Relaxed structures: P63/mmc Pt2Si3(0001) on Pnma NiSi(001)

8 cells of Pt2Si3(0001) on 6 of NiSi(001), with [1-100] along [010]; the film is strained by −1.5% and −1.8% in the plane and +1.4% along its normal. The learned potential PET-MAD placed the film on the substrate, for up to three pairs of terminations. DFT then relaxed up to 6 Å on each side of the interface, with the rest of the substrate held and the rest of the film rigid, and the same atoms of each slab alone.

The interface (60 Ni, 32 Pt and 108 Si atoms), relaxed in r2SCAN+rVV10:
200
Lattice="6.657 0 0 0 15.3269 0 0 0 38.4" pbc="T T F"
Si 2.498 0.936 6.87
Si 5.826 0.936 6.87
Si 2.498 6.045 6.87
Si 5.826 6.045 6.87
Si 2.498 11.154 6.87
Si 5.826 11.154 6.87
Ni 0.832 2.421 7.287
Ni 4.16 2.421 7.287
Ni 0.832 7.53 7.287
Ni 4.16 7.53 7.287
Ni 0.832 12.639 7.287
Ni 4.16 12.639 7.287
Ni 0.833 5.022 7.949
Ni 4.161 5.022 7.949
Ni 0.833 10.131 7.949
Ni 4.161 10.131 7.949
Ni 0.833 15.24 7.949
Ni 4.161 15.24 7.949
Si 2.496 3.463 8.424
Si 5.825 3.463 8.424
Si 2.496 8.572 8.424
Si 5.825 8.572 8.424
Si 2.496 13.681 8.424
Si 5.825 13.681 8.424
Si 0.832 1.612 9.441
Si 4.161 1.612 9.441
Si 0.832 6.721 9.441
Si 4.161 6.721 9.441
Si 0.832 11.83 9.441
Si 4.161 11.83 9.441
Ni 2.496 0.024 9.996
Ni 5.825 0.024 9.996
Ni 2.496 5.133 9.996
Ni 5.825 5.133 9.996
Ni 2.496 10.242 9.996
Ni 5.825 10.242 9.996
Ni 2.496 2.599 10.657
Ni 5.825 2.599 10.657
Ni 2.496 7.708 10.657
Ni 5.825 7.708 10.657
Ni 2.496 12.816 10.657
Ni 5.825 12.816 10.657
Si 0.833 4.193 11.254
Si 4.161 4.193 11.254
Si 0.833 9.302 11.254
Si 4.161 9.302 11.254
Si 0.833 14.411 11.254
Si 4.161 14.411 11.254
Si 2.496 0.914 12.168
Si 5.825 0.914 12.168
Si 2.496 6.023 12.168
Si 5.825 6.023 12.168
Si 2.496 11.132 12.168
Si 5.825 11.132 12.168
Ni 0.832 2.513 12.757
Ni 4.161 2.513 12.757
Ni 0.832 7.622 12.757
Ni 4.161 7.622 12.757
Ni 0.832 12.731 12.757
Ni 4.161 12.731 12.757
Ni 0.832 5.068 13.44
Ni 4.161 5.068 13.44
Ni 0.832 10.177 13.44
Ni 4.161 10.177 13.44
Ni 0.832 15.286 13.44
Ni 4.161 15.286 13.44
Si 2.496 3.469 14.028
Si 5.825 3.469 14.028
Si 2.496 8.578 14.028
Si 5.825 8.578 14.028
Si 2.496 13.687 14.028
Si 5.825 13.687 14.028
Si 4.174 1.632 14.94
Si 0.851 6.747 14.942
Si 0.827 11.862 14.931
Si 0.823 1.639 14.973
Si 4.154 6.743 14.979
Si 4.169 11.842 14.965
Ni 2.498 0.031 15.507
Ni 5.846 5.141 15.51
Ni 2.461 10.26 15.538
Ni 5.836 0.032 15.57
Ni 2.494 5.143 15.574
Ni 5.849 10.246 15.574
Ni 2.53 2.6 16.196
Ni 5.794 2.557 16.244
Ni 5.867 7.721 16.201
Ni 2.49 12.832 16.172
Ni 5.85 12.784 16.212
Ni 2.473 7.67 16.256
Si 0.839 4.16 16.812
Si 4.175 4.208 16.817
Si 4.134 9.275 16.751
Si 0.827 14.364 16.823
Si 4.175 14.405 16.806
Si 0.853 9.3 16.882
Si 2.488 0.87 17.653
Si 5.886 6.032 17.664
Si 2.466 11.29 17.729
Si 5.817 11.041 17.82
Si 5.856 0.934 17.891
Si 2.511 6.07 17.936
Ni 0.957 2.485 18.288
Ni 4.309 7.633 18.28
Ni 4.335 12.718 18.263
Ni 4.01 2.497 18.385
Ni 0.768 7.644 18.496
Ni 0.653 12.687 18.479
Ni 3.938 10.163 18.896
Ni 0.689 4.963 19.001
Ni 4.347 5.089 18.964
Ni 0.974 15.208 18.963
Ni 3.998 15.182 19.046
Ni 1.008 10.188 19.094
Si 5.857 3.285 19.527
Si 5.743 9.028 19.512
Si 2.576 13.308 19.539
Si 2.571 3.871 19.636
Si 2.702 8.437 19.618
Si 5.859 14.002 19.67
Si 3.887 1.752 20.516
Si 0.68 7.615 20.784
Si 0.7 11.892 20.859
Si 0.54 0.561 21.089
Si 4.114 5.901 21.104
Si 3.977 10.148 21.184
Si 0.653 4.295 21.267
Si 3.878 14.397 21.271
Pt 6.424 9.723 21.779
Pt 5.774 2.382 21.858
Pt 2.921 3.789 22.047
Pt 2.892 7.931 21.973
Pt 2.893 12.243 21.971
Pt 6.085 13.691 22.037
Pt 2.592 0.838 22.239
Pt 6.267 6.152 22.238
Si 1.916 6.011 23.093
Si 1.871 10.093 23.051
Si 1.658 14.032 23.247
Si 5.008 0.478 23.315
Si 5.073 8.156 23.313
Si 5.021 4.294 23.43
Si 5.004 12.023 23.518
Si 1.701 2.43 23.788
Pt 6.074 10.124 24.618
Pt 6.15 2.429 24.706
Pt 2.831 8.313 24.72
Pt 2.772 11.917 24.726
Pt 2.885 0.424 24.848
Pt 2.781 4.443 24.762
Pt 6.029 6.276 24.839
Pt 6.16 13.969 24.756
Si 0.583 8.207 25.602
Si 0.568 11.991 25.638
Si 0.624 0.513 25.675
Si 3.921 2.452 25.652
Si 0.549 4.375 25.665
Si 3.847 6.354 25.681
Si 3.961 10.11 25.684
Si 3.942 13.813 25.655
Si 2.809 0.503 27.174
Si 6.138 2.419 27.174
Si 2.809 4.335 27.174
Si 6.138 6.251 27.174
Si 2.809 8.167 27.174
Si 6.138 10.083 27.174
Si 2.809 11.999 27.174
Si 6.138 13.915 27.174
Pt 0.592 0.503 28.09
Pt 3.921 2.419 28.09
Pt 0.592 4.335 28.09
Pt 3.921 6.25 28.09
Pt 0.592 8.166 28.09
Pt 3.921 10.082 28.09
Pt 0.592 11.998 28.09
Pt 3.921 13.914 28.09
Si 5.045 0.507 29.525
Si 1.716 2.422 29.525
Si 5.045 4.338 29.525
Si 1.716 6.254 29.525
Si 5.045 8.17 29.525
Si 1.716 10.086 29.525
Si 5.045 12.002 29.525
Si 1.716 13.918 29.525
Pt 0.608 0.508 30.828
Pt 3.936 2.424 30.828
Pt 0.608 4.339 30.828
Pt 3.936 6.255 30.828
Pt 0.608 8.171 30.828
Pt 3.936 10.087 30.828
Pt 0.608 12.003 30.828
Pt 3.936 13.919 30.828
Si 2.822 0.508 31.571
Si 6.15 2.424 31.571
Si 2.822 4.34 31.571
Si 6.15 6.256 31.571
Si 2.822 8.172 31.571
Si 6.15 10.088 31.571
Si 2.822 12.004 31.571
Si 6.15 13.919 31.571

The strained slab of P63/mmc Pt2Si3(0001) alone (32 Pt and 48 Si atoms), relaxed in r2SCAN+rVV10:
80
Lattice="6.657 0 0 0 15.3269 0 0 0 25.6" pbc="T T F"
Si 3.837 2.357 7.078
Si 0.595 8.024 8.236
Si 0.596 12.013 8.237
Si 0.613 0.656 8.284
Si 0.615 4.054 8.284
Si 3.9 5.943 8.302
Si 3.881 10.017 8.265
Si 3.901 14.092 8.302
Pt 5.653 2.356 8.709
Pt 2.919 0.888 8.795
Pt 2.919 3.822 8.797
Pt 6.189 6.039 8.945
Pt 2.838 7.966 8.917
Pt 6.162 10.018 8.891
Pt 2.839 12.069 8.917
Pt 6.189 13.998 8.945
Si 1.831 10.017 10.077
Si 1.818 6.087 10.204
Si 5.177 8.086 10.213
Si 5.176 11.946 10.212
Si 1.817 13.946 10.202
Si 5.097 0.513 10.294
Si 5.099 4.193 10.298
Si 1.912 2.351 10.569
Pt 2.991 0.344 11.606
Pt 6.324 2.35 11.559
Pt 2.991 4.357 11.608
Pt 6.358 6.253 11.639
Pt 3.076 8.204 11.622
Pt 6.432 10.011 11.616
Pt 3.075 11.818 11.623
Pt 6.358 13.769 11.639
Si 0.75 0.416 12.516
Si 4.078 2.349 12.488
Si 0.75 4.281 12.517
Si 4.123 6.24 12.522
Si 0.851 8.106 12.535
Si 0.85 11.917 12.535
Si 4.122 13.785 12.521
Si 4.226 10.012 12.557
Si 2.965 0.43 14.028
Si 6.294 2.346 14.028
Si 2.965 4.262 14.028
Si 6.294 6.178 14.028
Si 2.965 8.094 14.028
Si 6.294 10.01 14.028
Si 2.965 11.926 14.028
Si 6.294 13.841 14.028
Pt 0.749 0.43 14.945
Pt 4.077 2.346 14.945
Pt 0.749 4.262 14.945
Pt 4.077 6.178 14.945
Pt 0.749 8.093 14.945
Pt 4.077 10.009 14.945
Pt 0.749 11.925 14.945
Pt 4.077 13.841 14.945
Si 5.201 0.434 16.379
Si 1.872 2.349 16.379
Si 5.201 4.265 16.379
Si 1.872 6.181 16.379
Si 5.201 8.097 16.379
Si 1.872 10.013 16.379
Si 5.201 11.929 16.379
Si 1.872 13.845 16.379
Pt 0.764 0.435 17.683
Pt 4.092 2.351 17.683
Pt 0.764 4.266 17.683
Pt 4.092 6.182 17.683
Pt 0.764 8.098 17.683
Pt 4.092 10.014 17.683
Pt 0.764 11.93 17.683
Pt 4.092 13.846 17.683
Si 2.978 0.435 18.425
Si 6.306 2.351 18.425
Si 2.978 4.267 18.425
Si 6.306 6.183 18.425
Si 2.978 8.099 18.425
Si 6.306 10.015 18.425
Si 2.978 11.931 18.425
Si 6.306 13.846 18.425

The interface (60 Ni, 32 Pt and 108 Si atoms), relaxed in r2SCAN+rVV10:
200
Lattice="6.657 0 0 0 15.3269 0 0 0 38.4" pbc="T T F"
Si 2.498 0.936 6.929
Si 5.826 0.936 6.929
Si 2.498 6.045 6.929
Si 5.826 6.045 6.929
Si 2.498 11.154 6.929
Si 5.826 11.154 6.929
Ni 0.832 2.421 7.346
Ni 4.16 2.421 7.346
Ni 0.832 7.53 7.346
Ni 4.16 7.53 7.346
Ni 0.832 12.639 7.346
Ni 4.16 12.639 7.346
Ni 0.833 5.022 8.008
Ni 4.161 5.022 8.008
Ni 0.833 10.131 8.008
Ni 4.161 10.131 8.008
Ni 0.833 15.24 8.008
Ni 4.161 15.24 8.008
Si 2.496 3.463 8.483
Si 5.825 3.463 8.483
Si 2.496 8.572 8.483
Si 5.825 8.572 8.483
Si 2.496 13.681 8.483
Si 5.825 13.681 8.483
Si 0.832 1.612 9.501
Si 4.161 1.612 9.501
Si 0.832 6.721 9.501
Si 4.161 6.721 9.501
Si 0.832 11.83 9.501
Si 4.161 11.83 9.501
Ni 2.496 0.024 10.056
Ni 5.825 0.024 10.056
Ni 2.496 5.133 10.056
Ni 5.825 5.133 10.056
Ni 2.496 10.242 10.056
Ni 5.825 10.242 10.056
Ni 2.496 2.599 10.716
Ni 5.825 2.599 10.716
Ni 2.496 7.708 10.716
Ni 5.825 7.708 10.716
Ni 2.496 12.816 10.716
Ni 5.825 12.816 10.716
Si 0.833 4.193 11.313
Si 4.161 4.193 11.313
Si 0.833 9.302 11.313
Si 4.161 9.302 11.313
Si 0.833 14.411 11.313
Si 4.161 14.411 11.313
Si 2.496 0.914 12.228
Si 5.825 0.914 12.228
Si 2.496 6.023 12.228
Si 5.825 6.023 12.228
Si 2.496 11.132 12.228
Si 5.825 11.132 12.228
Ni 0.832 2.513 12.816
Ni 4.161 2.513 12.816
Ni 0.832 7.622 12.816
Ni 4.161 7.622 12.816
Ni 0.832 12.731 12.816
Ni 4.161 12.731 12.816
Ni 0.832 5.068 13.499
Ni 4.161 5.068 13.499
Ni 0.832 10.177 13.499
Ni 4.161 10.177 13.499
Ni 0.832 15.286 13.499
Ni 4.161 15.286 13.499
Si 2.496 3.469 14.087
Si 5.825 3.469 14.087
Si 2.496 8.578 14.087
Si 5.825 8.578 14.087
Si 2.496 13.687 14.087
Si 5.825 13.687 14.087
Si 0.833 1.644 15.018
Si 4.158 1.625 15.018
Si 0.831 6.721 15.043
Si 4.168 6.748 15.012
Si 4.158 11.84 15.031
Si 0.829 11.857 14.982
Ni 2.474 0.032 15.605
Ni 5.849 0.049 15.573
Ni 5.781 5.12 15.644
Ni 2.544 5.163 15.586
Ni 2.455 10.226 15.599
Ni 5.862 10.261 15.576
Ni 2.461 12.789 16.237
Ni 5.85 12.813 16.249
Ni 2.511 2.553 16.289
Ni 5.807 2.614 16.284
Ni 2.507 7.722 16.296
Ni 5.824 7.658 16.303
Si 0.887 4.153 16.804
Si 4.211 9.279 16.816
Si 4.164 14.374 16.776
Si 0.78 9.261 16.927
Si 0.821 14.395 16.88
Si 4.104 4.173 16.96
Si 5.827 1.028 17.815
Si 2.449 11.07 17.774
Si 5.841 11.241 17.838
Si 2.497 0.789 17.904
Si 5.804 5.915 17.929
Si 2.492 6.189 17.908
Ni 3.983 12.699 18.287
Ni 0.968 2.427 18.379
Ni 1.012 12.724 18.419
Ni 3.982 2.494 18.484
Ni 4.383 7.62 18.456
Ni 0.583 7.662 18.546
Ni 0.958 4.959 18.881
Ni 4.16 10.203 18.859
Ni 4.357 15.16 18.877
Ni 3.949 4.984 19.149
Ni 0.783 10.203 19.055
Ni 0.614 15.146 19.059
Si 2.544 8.616 19.235
Si 5.872 3.598 19.261
Si 5.734 13.406 19.493
Si 2.528 14.034 19.637
Si 2.227 3.318 20.027
Si 5.56 8.836 20.034
Pt 1.006 1.357 21.137
Pt 4.46 3.05 21.125
Pt 4.258 6.962 21.147
Pt 0.845 12.676 21.097
Pt 1.103 8.649 21.182
Pt 4.48 10.786 21.331
Pt 4.244 14.473 21.343
Pt 1.16 5.138 21.387
Si 3.226 1.164 21.988
Si 0.069 10.652 22.019
Si 6.538 14.715 21.994
Si 6.647 3.245 22.102
Si 3.382 4.968 22.072
Si 6.436 6.884 22.085
Si 3.302 8.92 22.089
Si 3.091 12.558 22.086
Si 0.988 12.734 23.543
Si 1.036 1.224 23.554
Si 4.405 3.054 23.576
Si 4.322 6.941 23.598
Si 1.047 8.818 23.619
Si 1.084 5.094 23.749
Si 4.404 10.841 23.703
Si 4.369 14.575 23.69
Pt 3.242 1.199 24.503
Pt 6.6 3.123 24.537
Pt 3.336 4.979 24.542
Pt 3.263 8.881 24.52
Pt 6.645 10.793 24.51
Pt 6.608 14.647 24.522
Pt 6.525 6.984 24.558
Pt 3.188 12.705 24.565
Si 5.46 1.205 25.85
Si 2.144 6.937 25.822
Si 5.464 12.7 25.814
Si 2.149 3.112 25.873
Si 5.485 5.03 25.924
Si 5.465 8.887 25.895
Si 2.142 10.77 25.918
Si 2.129 14.621 25.915
Pt 3.243 1.201 27.247
Pt 6.571 3.117 27.247
Pt 3.243 5.033 27.247
Pt 6.571 6.948 27.247
Pt 3.243 8.864 27.247
Pt 6.571 10.78 27.247
Pt 3.243 12.696 27.247
Pt 6.571 14.612 27.247
Si 1.027 1.201 28.168
Si 4.356 3.117 28.168
Si 1.027 5.033 28.168
Si 4.356 6.949 28.168
Si 1.027 8.864 28.168
Si 4.356 10.78 28.168
Si 1.027 12.696 28.168
Si 4.356 14.612 28.168
Si 3.243 1.2 29.664
Si 6.572 3.116 29.664
Si 3.243 5.032 29.664
Si 6.572 6.948 29.664
Si 3.243 8.864 29.664
Si 6.572 10.779 29.664
Si 3.243 12.695 29.664
Si 6.572 14.611 29.664
Pt 1.03 1.199 30.664
Pt 4.358 3.115 30.664
Pt 1.03 5.031 30.664
Pt 4.358 6.947 30.664
Pt 1.03 8.863 30.664
Pt 4.358 10.779 30.664
Pt 1.03 12.694 30.664
Pt 4.358 14.61 30.664
Si 5.47 1.203 31.523
Si 2.142 3.119 31.523
Si 5.47 5.035 31.523
Si 2.142 6.95 31.523
Si 5.47 8.866 31.523
Si 2.142 10.782 31.523
Si 5.47 12.698 31.523
Si 2.142 14.614 31.523

The strained slab of P63/mmc Pt2Si3(0001) alone (32 Pt and 48 Si atoms), relaxed in r2SCAN+rVV10:
80
Lattice="6.657 0 0 0 15.3269 0 0 0 24" pbc="T T F"
Pt 1.287 1.395 6.981
Pt 4.625 2.719 6.983
Pt 1.297 5.484 6.953
Pt 3.764 6.888 6.974
Pt 1.288 8.3 6.989
Pt 4.614 11.147 6.987
Pt 0.43 12.557 6.972
Pt 4.617 13.961 6.953
Si 3.474 0.681 7.407
Si 0.151 3.441 7.408
Si 6.082 6.872 7.368
Si 2.748 12.572 7.367
Si 3.436 4.609 7.534
Si 3.446 9.179 7.455
Si 0.115 10.265 7.452
Si 0.098 14.834 7.536
Si 1.121 5.072 9.223
Si 4.44 14.377 9.223
Si 1.23 1.196 9.281
Si 4.562 2.924 9.281
Si 4.286 6.849 9.257
Si 1.101 8.681 9.276
Si 4.426 10.771 9.274
Si 0.95 12.602 9.255
Pt 3.332 4.825 10.034
Pt 6.652 14.626 10.033
Pt 3.446 1.008 10.066
Pt 0.122 3.119 10.065
Pt 6.509 6.85 10.061
Pt 3.316 8.836 10.059
Pt 6.639 10.615 10.059
Pt 3.171 12.598 10.06
Si 2.174 6.821 11.323
Si 5.497 12.615 11.321
Si 5.556 1.129 11.474
Si 2.23 2.977 11.474
Si 5.501 4.912 11.465
Si 5.493 8.759 11.483
Si 2.164 10.671 11.482
Si 2.167 14.52 11.462
Pt 3.287 1.088 12.785
Pt 6.615 3.004 12.785
Pt 3.287 4.919 12.785
Pt 6.615 6.835 12.785
Pt 3.287 8.751 12.785
Pt 6.615 10.667 12.785
Pt 3.287 12.583 12.785
Pt 6.615 14.499 12.785
Si 1.071 1.088 13.706
Si 4.4 3.004 13.706
Si 1.071 4.92 13.706
Si 4.4 6.835 13.706
Si 1.071 8.751 13.706
Si 4.4 10.667 13.706
Si 1.071 12.583 13.706
Si 4.4 14.499 13.706
Si 3.287 1.087 15.203
Si 6.616 3.003 15.203
Si 3.287 4.919 15.203
Si 6.616 6.835 15.203
Si 3.287 8.75 15.203
Si 6.616 10.666 15.203
Si 3.287 12.582 15.203
Si 6.616 14.498 15.203
Pt 1.074 1.086 16.203
Pt 4.402 3.002 16.203
Pt 1.074 4.918 16.203
Pt 4.402 6.834 16.203
Pt 1.074 8.75 16.203
Pt 4.402 10.665 16.203
Pt 1.074 12.581 16.203
Pt 4.402 14.497 16.203
Si 5.514 1.09 17.061
Si 2.186 3.005 17.061
Si 5.514 4.921 17.061
Si 2.186 6.837 17.061
Si 5.514 8.753 17.061
Si 2.186 10.669 17.061
Si 5.514 12.585 17.061
Si 2.186 14.501 17.061

The interface (60 Ni, 32 Pt and 108 Si atoms), relaxed in r2SCAN+rVV10:
200
Lattice="6.657 0 0 0 15.3269 0 0 0 38.4" pbc="T T F"
Si 2.498 0.936 6.982
Si 5.826 0.936 6.982
Si 2.498 6.045 6.982
Si 5.826 6.045 6.982
Si 2.498 11.154 6.982
Si 5.826 11.154 6.982
Ni 0.832 2.421 7.399
Ni 4.16 2.421 7.399
Ni 0.832 7.53 7.399
Ni 4.16 7.53 7.399
Ni 0.832 12.639 7.399
Ni 4.16 12.639 7.399
Ni 0.833 5.022 8.061
Ni 4.161 5.022 8.061
Ni 0.833 10.131 8.061
Ni 4.161 10.131 8.061
Ni 0.833 15.24 8.061
Ni 4.161 15.24 8.061
Si 2.496 3.463 8.536
Si 5.825 3.463 8.536
Si 2.496 8.572 8.536
Si 5.825 8.572 8.536
Si 2.496 13.681 8.536
Si 5.825 13.681 8.536
Si 0.832 1.612 9.553
Si 4.161 1.612 9.553
Si 0.832 6.721 9.553
Si 4.161 6.721 9.553
Si 0.832 11.83 9.553
Si 4.161 11.83 9.553
Ni 2.496 0.024 10.108
Ni 5.825 0.024 10.108
Ni 2.496 5.133 10.108
Ni 5.825 5.133 10.108
Ni 2.496 10.242 10.108
Ni 5.825 10.242 10.108
Ni 2.496 2.599 10.769
Ni 5.825 2.599 10.769
Ni 2.496 7.708 10.769
Ni 5.825 7.708 10.769
Ni 2.496 12.816 10.769
Ni 5.825 12.816 10.769
Si 0.833 4.193 11.366
Si 4.161 4.193 11.366
Si 0.833 9.302 11.366
Si 4.161 9.302 11.366
Si 0.833 14.411 11.366
Si 4.161 14.411 11.366
Si 2.496 0.914 12.28
Si 5.825 0.914 12.28
Si 2.496 6.023 12.28
Si 5.825 6.023 12.28
Si 2.496 11.132 12.28
Si 5.825 11.132 12.28
Ni 0.832 2.513 12.869
Ni 4.161 2.513 12.869
Ni 0.832 7.622 12.869
Ni 4.161 7.622 12.869
Ni 0.832 12.731 12.869
Ni 4.161 12.731 12.869
Ni 0.832 5.068 13.552
Ni 4.161 5.068 13.552
Ni 0.832 10.177 13.552
Ni 4.161 10.177 13.552
Ni 0.832 15.286 13.552
Ni 4.161 15.286 13.552
Si 2.496 3.469 14.14
Si 5.825 3.469 14.14
Si 2.496 8.578 14.14
Si 5.825 8.578 14.14
Si 2.496 13.687 14.14
Si 5.825 13.687 14.14
Si 4.151 6.757 15.037
Si 0.812 11.85 15.049
Si 0.841 1.644 15.069
Si 4.156 1.635 15.062
Si 0.843 6.74 15.083
Si 4.167 11.849 15.081
Ni 5.834 0.053 15.636
Ni 5.793 5.143 15.634
Ni 2.482 10.253 15.613
Ni 2.489 0.022 15.676
Ni 2.527 5.156 15.677
Ni 5.819 10.251 15.678
Ni 2.512 2.571 16.337
Ni 2.522 7.682 16.337
Ni 5.795 7.711 16.301
Ni 2.455 12.814 16.307
Ni 5.811 2.657 16.36
Ni 5.849 12.762 16.363
Si 0.873 4.165 16.864
Si 0.822 9.269 16.901
Si 4.148 9.296 16.922
Si 4.18 14.334 16.859
Si 0.81 14.381 16.945
Si 4.12 4.207 16.991
Si 5.814 1.006 17.813
Si 5.802 6.002 17.778
Si 2.439 11.12 17.766
Si 2.534 0.759 17.915
Si 2.523 6.122 18.005
Si 5.811 11.157 18.036
Ni 0.675 7.595 18.385
Ni 4.004 12.702 18.432
Ni 1.139 2.44 18.558
Ni 3.865 2.514 18.575
Ni 4.322 7.616 18.555
Ni 0.946 12.728 18.607
Si 5.863 3.401 18.862
Ni 0.769 5.056 18.988
Ni 4.383 15.179 18.994
Ni 0.97 10.047 19.076
Ni 3.964 10.154 19.051
Ni 0.648 15.29 19.083
Ni 4.323 5.075 19.288
Si 2.428 8.318 19.628
Si 5.715 13.472 19.693
Si 2.528 14.157 19.684
Si 2.388 3.788 19.841
Si 5.751 8.987 19.76
Si 0.901 1.499 20.878
Si 4.37 7.076 20.86
Si 4.471 3.279 20.974
Si 1.101 12.687 20.963
Si 4.237 11.013 21.119
Si 1.026 5.411 21.195
Si 4.434 15.042 21.236
Si 1.053 9.385 21.302
Pt 5.447 5.286 22.136
Pt 2.209 7.321 22.107
Pt 5.524 12.931 22.109
Pt 2.149 14.863 22.11
Pt 2.179 3.327 22.222
Pt 5.521 1.54 22.299
Pt 5.486 9.06 22.254
Pt 2.158 11.131 22.432
Si 3.232 5.329 23.117
Si 6.638 7.178 23.148
Si 3.263 1.433 23.183
Si 6.647 3.442 23.188
Si 3.303 9.188 23.233
Si 6.546 11.039 23.222
Si 3.338 13.039 23.198
Si 6.616 14.883 23.151
Si 5.484 5.3 24.617
Si 2.197 7.257 24.617
Si 5.525 12.984 24.646
Si 2.143 14.898 24.628
Si 5.498 1.522 24.705
Si 2.195 3.394 24.686
Si 5.498 9.098 24.714
Si 2.171 11.101 24.804
Pt 3.267 1.469 25.623
Pt 6.631 3.426 25.625
Pt 3.29 5.336 25.582
Pt 6.642 7.183 25.59
Pt 6.579 11.045 25.638
Pt 3.311 13.025 25.628
Pt 6.595 14.914 25.607
Pt 3.277 9.148 25.655
Si 1.055 1.485 26.986
Si 4.384 3.401 26.986
Si 1.055 5.317 26.986
Si 4.384 7.233 26.986
Si 1.055 9.149 26.986
Si 4.384 11.065 26.986
Si 1.055 12.981 26.986
Si 4.384 14.896 26.986
Pt 3.27 1.485 28.355
Pt 6.598 3.401 28.355
Pt 3.27 5.317 28.355
Pt 6.598 7.233 28.355
Pt 3.27 9.149 28.355
Pt 6.598 11.065 28.355
Pt 3.27 12.98 28.355
Pt 6.598 14.896 28.355
Si 5.485 1.485 29.16
Si 2.156 3.401 29.16
Si 5.485 5.317 29.16
Si 2.156 7.233 29.16
Si 5.485 9.149 29.16
Si 2.156 11.065 29.16
Si 5.485 12.981 29.16
Si 2.156 14.896 29.16
Si 3.265 1.484 30.847
Si 6.594 3.4 30.847
Si 3.265 5.316 30.847
Si 6.594 7.231 30.847
Si 3.265 9.147 30.847
Si 6.594 11.063 30.847
Si 3.265 12.979 30.847
Si 6.594 14.895 30.847
Pt 5.481 1.485 31.505
Pt 2.152 3.401 31.505
Pt 5.481 5.316 31.505
Pt 2.152 7.232 31.505
Pt 5.481 9.148 31.505
Pt 2.152 11.064 31.505
Pt 5.481 12.98 31.505
Pt 2.152 14.896 31.505

The strained slab of P63/mmc Pt2Si3(0001) alone (32 Pt and 48 Si atoms), relaxed in r2SCAN+rVV10:
80
Lattice="6.657 0 0 0 15.3269 0 0 0 24" pbc="T T F"
Si 1.025 1.472 6.967
Si 4.353 3.388 6.967
Si 1.025 5.304 6.967
Si 4.353 7.22 6.967
Si 1.025 9.136 6.967
Si 4.353 11.052 6.967
Si 1.025 12.968 6.967
Si 4.353 14.883 6.967
Pt 5.466 1.473 7.79
Pt 2.138 3.389 7.79
Pt 5.466 5.304 7.79
Pt 2.138 7.22 7.79
Pt 5.466 9.136 7.79
Pt 2.138 11.052 7.79
Pt 5.466 12.968 7.79
Pt 2.138 14.884 7.79
Si 3.251 1.472 8.777
Si 6.58 3.388 8.777
Si 3.251 5.304 8.777
Si 6.58 7.22 8.777
Si 3.251 9.135 8.777
Si 6.58 11.051 8.777
Si 3.251 12.967 8.777
Si 6.58 14.883 8.777
Si 5.47 1.468 10.286
Si 2.141 3.384 10.286
Si 5.47 5.3 10.286
Si 2.141 7.216 10.286
Si 5.47 9.132 10.286
Si 2.141 11.048 10.286
Si 5.47 12.963 10.286
Si 2.141 14.879 10.286
Pt 3.249 1.468 11.185
Pt 6.578 3.384 11.185
Pt 3.25 5.299 11.185
Pt 6.578 7.215 11.185
Pt 3.25 9.131 11.185
Pt 6.578 11.047 11.185
Pt 3.25 12.963 11.185
Pt 6.578 14.879 11.185
Si 1.036 1.468 12.555
Si 4.364 3.384 12.555
Si 1.036 5.299 12.555
Si 4.364 7.215 12.555
Si 1.036 9.131 12.555
Si 4.364 11.047 12.555
Si 1.036 12.963 12.555
Si 4.364 14.879 12.555
Pt 3.251 1.468 13.924
Pt 6.579 3.383 13.924
Pt 3.251 5.299 13.924
Pt 6.579 7.215 13.924
Pt 3.251 9.131 13.924
Pt 6.579 11.047 13.924
Pt 3.251 12.963 13.924
Pt 6.579 14.878 13.924
Si 5.466 1.468 14.728
Si 2.137 3.384 14.728
Si 5.466 5.299 14.728
Si 2.137 7.215 14.728
Si 5.466 9.131 14.728
Si 2.137 11.047 14.728
Si 5.466 12.963 14.728
Si 2.137 14.879 14.728
Si 3.246 1.466 16.416
Si 6.574 3.382 16.416
Si 3.246 5.298 16.416
Si 6.574 7.214 16.416
Si 3.246 9.13 16.416
Si 6.574 11.046 16.416
Si 3.246 12.961 16.416
Si 6.574 14.877 16.416
Pt 5.462 1.467 17.073
Pt 2.133 3.383 17.073
Pt 5.462 5.299 17.073
Pt 2.133 7.215 17.073
Pt 5.462 9.13 17.073
Pt 2.133 11.046 17.073
Pt 5.462 12.962 17.073
Pt 2.133 14.878 17.073
